Relaxed crystal structures

KSi2O4(OH) (C2/m), relaxed in r2SCAN:
{"group": "C2/m", "cell": {"a": 14.503, "b": 8.386, "c": 9.708, "beta": 123.23}, "sites": [["K", "2a", 0, 0, 0], ["K", "2c", 0, 0, 0.5], ["K", "4i", 0.3141, 0, 0.4779], ["H", "8j", 0.0856, 0.2323, 0.3026], ["Si", "8j", 0.0938, 0.3142, 0.7904], ["Si", "8j", 0.1947, 0.3152, 0.1739], ["O", "4i", 0.3179, 0, 0.7865], ["O", "4i", 0.3854, 0, 0.2354], ["O", "8j", 0.03, 0.2581, 0.3423], ["O", "8j", 0.1216, 0.2869, 0.9746], ["O", "8j", 0.1576, 0.1969, 0.2608], ["O", "8j", 0.1752, 0.2073, 0.7617]]}

RbSi2O4(OH) (C2/m), relaxed in r2SCAN:
{"group": "C2/m", "cell": {"a": 14.758, "b": 8.552, "c": 9.897, "beta": 121.92}, "sites": [["Rb", "2a", 0, 0, 0], ["Rb", "2c", 0, 0, 0.5], ["Rb", "4i", 0.3146, 0, 0.4814], ["H", "8j", 0.0791, 0.24, 0.2899], ["Si", "8j", 0.0985, 0.3161, 0.8007], ["Si", "8j", 0.1977, 0.3158, 0.1735], ["O", "4i", 0.3103, 0, 0.793], ["O", "4i", 0.3835, 0, 0.2221], ["O", "8j", 0.0211, 0.2598, 0.3234], ["O", "8j", 0.1295, 0.2836, 0.9814], ["O", "8j", 0.1569, 0.2087, 0.2601], ["O", "8j", 0.1761, 0.2169, 0.7619]]}

NaSi2O4(OH) (C2/m), relaxed in r2SCAN:
{"group": "C2/m", "cell": {"a": 13.944, "b": 8.127, "c": 9.307, "beta": 125.85}, "sites": [["Na", "2a", 0, 0, 0], ["Na", "2c", 0, 0, 0.5], ["Na", "4i", 0.3107, 0, 0.4613], ["H", "8j", 0.1014, 0.2201, 0.331], ["Si", "8j", 0.083, 0.3128, 0.7719], ["Si", "8j", 0.1914, 0.3163, 0.1772], ["O", "4i", 0.3217, 0, 0.7639], ["O", "4i", 0.3913, 0, 0.2623], ["O", "8j", 0.0502, 0.2557, 0.3804], ["O", "8j", 0.1029, 0.3007, 0.9612], ["O", "8j", 0.1622, 0.1781, 0.265], ["O", "8j", 0.1735, 0.1911, 0.7685]]}

CsSi2O4(OH) (C2/m), relaxed in r2SCAN:
{"group": "C2/m", "cell": {"a": 15.224, "b": 8.751, "c": 10.277, "beta": 122.36}, "sites": [["Cs", "2a", 0, 0, 0], ["Cs", "2c", 0, 0, 0.5], ["Cs", "4i", 0.3151, 0, 0.4916], ["H", "8j", 0.0765, 0.2363, 0.2688], ["Si", "8j", 0.0928, 0.3211, 0.8122], ["Si", "8j", 0.2168, 0.3195, 0.1825], ["O", "4i", 0.2578, 0, 0.7724], ["O", "4i", 0.4312, 0, 0.2375], ["O", "8j", 0.0127, 0.2236, 0.2817], ["O", "8j", 0.1449, 0.3041, 0.9954], ["O", "8j", 0.167, 0.2382, 0.2642], ["O", "8j", 0.17, 0.2585, 0.7609]]}

LiSi2O4(OH) (C2/m), relaxed in r2SCAN:
{"group": "C2/m", "cell": {"a": 14.398, "b": 7.629, "c": 9.047, "beta": 124.05}, "sites": [["Li", "2a", 0, 0, 0], ["Li", "2c", 0, 0, 0.5], ["Li", "4i", 0.2618, 0, 0.4732], ["H", "8j", 0.0918, 0.1919, 0.3501], ["Si", "8j", 0.0852, 0.2888, 0.7899], ["Si", "8j", 0.1906, 0.296, 0.1846], ["O", "4i", 0.3307, 0, 0.7864], ["O", "4i", 0.415, 0, 0.2249], ["O", "8j", 0.0282, 0.1986, 0.3713], ["O", "8j", 0.0978, 0.2355, 0.976], ["O", "8j", 0.1795, 0.1789, 0.3162], ["O", "8j", 0.1877, 0.2085, 0.788]]}

K2O (Fm-3m), relaxed in r2SCAN:
{"group": "Fm-3m", "cell": {"a": 6.365}, "sites": [["K", "8c", 0.25, 0.25, 0.25], ["O", "4a", 0, 0, 0]]}

Na2O (Fm-3m), relaxed in r2SCAN:
{"group": "Fm-3m", "cell": {"a": 5.498}, "sites": [["Na", "8c", 0.25, 0.25, 0.25], ["O", "4a", 0, 0, 0]]}

Cs2O (Fm-3m), relaxed in r2SCAN:
{"group": "Fm-3m", "cell": {"a": 7.187}, "sites": [["Cs", "8c", 0.25, 0.25, 0.25], ["O", "4a", 0, 0, 0]]}
